Relaxed structures from a DFT study of one Re atom on free-standing monolayer 1H-WSe2 with one W vacancy

They can include metastable forms and reference structures, such as a clean host or a free molecule. Learned potentials proposed many of the starting structures, and made any amorphous part.

A slab (ReSe54W26, net moment 3 μB), relaxed in r2SCAN+rVV10:
81
Lattice="14.8463 8.5715 0 -14.8463 8.5715 0 0 0 17" pbc="T T F"
Se -4.944 4.736 6.836
Se -1.64 4.726 6.833
Se 1.651 4.754 6.818
Se 4.951 4.753 6.836
Se -9.888 7.596 6.818
Se -6.595 7.596 6.833
Se -3.294 7.59 6.835
Se 0.001 7.598 6.837
Se 3.298 7.606 6.833
Se 6.591 7.606 6.833
Se 9.881 7.595 6.835
Se -4.948 10.448 6.833
Se 11.552 10.447 6.835
Se -11.519 10.474 6.823
Se -8.238 10.455 6.836
Se -1.65 10.456 6.832
Se 1.646 10.465 6.836
Se 4.943 10.468 6.835
Se 8.246 10.458 6.832
Se -6.605 13.311 6.832
Se -3.313 13.303 6.835
Se -0.007 13.324 6.836
Se 3.289 13.332 6.832
Se 6.597 13.316 6.837
Se -1.696 16.145 6.804
Se 0.03 1.842 6.883
Se -13.22 7.648 6.883
W -1.645 2.827 8.5
W 1.717 2.876 8.5
W -6.595 5.694 8.499
W -3.289 5.683 8.499
W 0.006 5.686 8.5
W 3.29 5.701 8.499
W 6.599 5.702 8.499
W -8.248 8.542 8.499
W -4.945 8.544 8.499
W 11.541 8.531 8.5
W -11.482 8.592 8.5
W -1.649 8.552 8.499
W 1.65 8.557 8.499
W 4.944 8.561 8.499
W 8.238 8.556 8.499
W -9.885 11.417 8.5
W -6.593 11.407 8.499
W -3.301 11.4 8.499
W -0.008 11.416 8.5
W 3.293 11.425 8.499
W 6.598 11.411 8.499
W 9.899 11.4 8.5
W -4.961 14.26 8.5
W -1.672 14.273 8.5
W 1.642 14.276 8.5
W 4.944 14.276 8.5
Re -0.131 17.048 8.5
Se 0.03 1.842 10.117
Se -13.22 7.648 10.117
Se -4.944 4.736 10.163
Se -1.64 4.726 10.167
Se 1.651 4.754 10.181
Se 4.951 4.754 10.163
Se -9.887 7.596 10.181
Se -6.595 7.596 10.165
Se -3.294 7.59 10.164
Se 0.001 7.598 10.162
Se 3.298 7.606 10.166
Se 6.591 7.606 10.166
Se 9.88 7.594 10.164
Se -4.948 10.448 10.166
Se 11.551 10.447 10.164
Se -11.519 10.474 10.177
Se -8.238 10.454 10.163
Se -1.65 10.455 10.167
Se 1.646 10.465 10.163
Se 4.943 10.468 10.164
Se 8.246 10.458 10.167
Se -6.605 13.311 10.167
Se -3.313 13.302 10.164
Se -0.007 13.323 10.164
Se 3.289 13.332 10.167
Se 6.597 13.316 10.162
Se -1.696 16.145 10.196

A slab (ReSe54W26, net moment 3 μB), relaxed in r2SCAN+rVV10:
81
Lattice="14.8463 8.5715 0 -14.8463 8.5715 0 0 0 17" pbc="T T F"
Se -4.949 4.741 6.837
Se -1.649 4.742 6.831
Se 1.646 4.74 6.832
Se 4.947 4.74 6.837
Se -9.893 7.592 6.831
Se -6.598 7.597 6.835
Se -3.3 7.596 6.835
Se -0.001 7.599 6.836
Se 3.297 7.595 6.835
Se 6.596 7.596 6.835
Se 9.891 7.592 6.83
Se -11.542 10.456 6.828
Se -8.247 10.452 6.836
Se -4.949 10.454 6.835
Se -1.652 10.454 6.836
Se 1.65 10.454 6.836
Se 4.947 10.453 6.835
Se 8.245 10.452 6.836
Se 11.538 10.457 6.828
Se -6.602 13.309 6.836
Se -3.303 13.312 6.833
Se 0 13.307 6.83
Se 3.302 13.31 6.832
Se 6.6 13.309 6.836
Se -0.003 1.867 6.864
Se -1.644 16.177 6.862
Se 1.644 16.173 6.859
W -1.677 2.845 8.5
W 1.671 2.842 8.5
W -6.599 5.693 8.5
W -3.295 5.691 8.5
W -0.001 5.691 8.5
W 3.293 5.69 8.5
W 6.596 5.693 8.5
W -8.25 8.544 8.5
W -4.949 8.549 8.5
W -1.651 8.549 8.5
W 1.649 8.549 8.5
W 4.947 8.548 8.5
W 8.248 8.544 8.5
W -11.524 8.561 8.5
W 11.519 8.564 8.5
W -9.9 11.404 8.5
W -6.599 11.405 8.5
W -3.301 11.41 8.5
W -0.001 11.409 8.5
W 3.3 11.409 8.5
W 6.596 11.405 8.5
W 9.897 11.405 8.5
W -1.649 14.245 8.5
W 1.649 14.244 8.5
W -4.951 14.263 8.5
W 4.95 14.262 8.5
Re 0.005 17.11 8.5
Se -0.003 1.867 10.136
Se -1.644 16.177 10.138
Se 1.644 16.173 10.14
Se -4.949 4.741 10.164
Se -1.649 4.742 10.169
Se 1.646 4.74 10.168
Se 4.947 4.74 10.164
Se -9.893 7.592 10.169
Se -6.598 7.597 10.166
Se -3.3 7.596 10.165
Se -0.001 7.599 10.164
Se 3.297 7.595 10.165
Se 6.596 7.596 10.165
Se 9.892 7.592 10.17
Se -11.542 10.455 10.172
Se -8.247 10.452 10.164
Se -4.949 10.454 10.165
Se -1.651 10.454 10.164
Se 1.65 10.454 10.164
Se 4.947 10.453 10.165
Se 8.245 10.452 10.164
Se 11.538 10.457 10.172
Se -6.602 13.309 10.164
Se -3.303 13.312 10.167
Se -0.001 13.307 10.17
Se 3.302 13.31 10.168
Se 6.6 13.309 10.164

A slab (ReSe54W26, net moment 3 μB), relaxed in r2SCAN+rVV10:
81
Lattice="14.8463 8.5715 0 -14.8463 8.5715 0 0 0 17" pbc="T T F"
Se -3.33 1.921 6.823
Se 1.637 4.746 6.833
Se -8.244 4.759 6.833
Se -4.953 4.773 6.836
Se -1.653 4.773 6.819
Se 4.942 4.756 6.836
Se 8.247 4.764 6.837
Se -13.153 7.593 6.805
Se -9.883 7.614 6.835
Se -6.593 7.625 6.833
Se -3.3 7.625 6.834
Se -0.003 7.618 6.837
Se 3.291 7.609 6.836
Se 6.592 7.615 6.834
Se 9.885 7.615 6.818
Se -11.554 10.467 6.836
Se -8.249 10.478 6.832
Se -4.945 10.487 6.835
Se -1.648 10.484 6.836
Se 1.647 10.475 6.832
Se 4.945 10.467 6.834
Se 8.236 10.474 6.836
Se 0.004 13.343 6.836
Se 3.31 13.322 6.835
Se -3.292 13.351 6.833
Se -0.032 1.862 6.883
Se 13.217 7.667 6.883
W 1.643 2.847 8.5
W -4.963 2.865 8.5
W -1.719 2.894 8.5
W -9.888 5.708 8.5
W -6.601 5.721 8.5
W -3.292 5.72 8.5
W -0.008 5.706 8.5
W 3.287 5.702 8.5
W 6.592 5.713 8.5
W 9.9 5.724 8.5
Re -14.717 8.497 8.5
W -11.544 8.55 8.5
W -8.241 8.575 8.5
W -4.946 8.58 8.5
W -1.653 8.576 8.5
W 1.646 8.571 8.5
W 4.942 8.564 8.5
W 8.246 8.561 8.5
W 11.479 8.612 8.5
W -9.901 11.42 8.5
W -6.601 11.43 8.5
W -3.296 11.444 8.5
W 0.005 11.435 8.5
W 3.299 11.419 8.5
W 6.59 11.426 8.5
W -1.645 14.295 8.5
W 1.669 14.292 8.5
Se -0.032 1.862 10.117
Se 13.218 7.667 10.117
Se -3.33 1.921 10.177
Se 1.637 4.746 10.167
Se -8.244 4.759 10.167
Se -4.954 4.773 10.164
Se -1.653 4.773 10.182
Se 4.942 4.756 10.164
Se 8.247 4.764 10.163
Se -13.153 7.593 10.195
Se -9.883 7.614 10.165
Se -6.593 7.625 10.166
Se -3.3 7.625 10.166
Se -0.003 7.618 10.163
Se 3.291 7.609 10.165
Se 6.592 7.615 10.166
Se 9.885 7.615 10.182
Se -11.554 10.467 10.164
Se -8.249 10.478 10.168
Se -4.945 10.487 10.164
Se -1.648 10.484 10.164
Se 1.647 10.475 10.168
Se 4.945 10.467 10.167
Se 8.236 10.474 10.164
Se 0.004 13.343 10.164
Se 3.31 13.322 10.165
Se -3.292 13.351 10.167
